Relaxed crystal structures

K4Cr5Se7S3 (Cm), relaxed in r2SCAN:
{"group": "Cm", "cell": {"a": 6.39, "b": 18.379, "c": 7.833, "beta": 105.56}, "sites": [["Cr", "2a", 0, 0, 0], ["Cr", "4b", -0.007, 0.1965, -0.0044], ["Cr", "4b", -0.0212, 0.4024, -0.0056], ["K", "4b", 0.0085, 0.0923, 0.4979], ["K", "4b", -0.0153, 0.3133, 0.4846], ["S", "4b", 0.2104, 0.0994, 0.1636], ["Se", "4b", 0.2186, 0.3008, 0.1778], ["Se", "2a", 0.2122, 0.5, 0.1802], ["Se", "4b", 0.7598, 0.097, 0.8132], ["Se", "4b", 0.7615, 0.2985, 0.8086], ["S", "2a", 0.7659, 0.5, 0.8269]]}
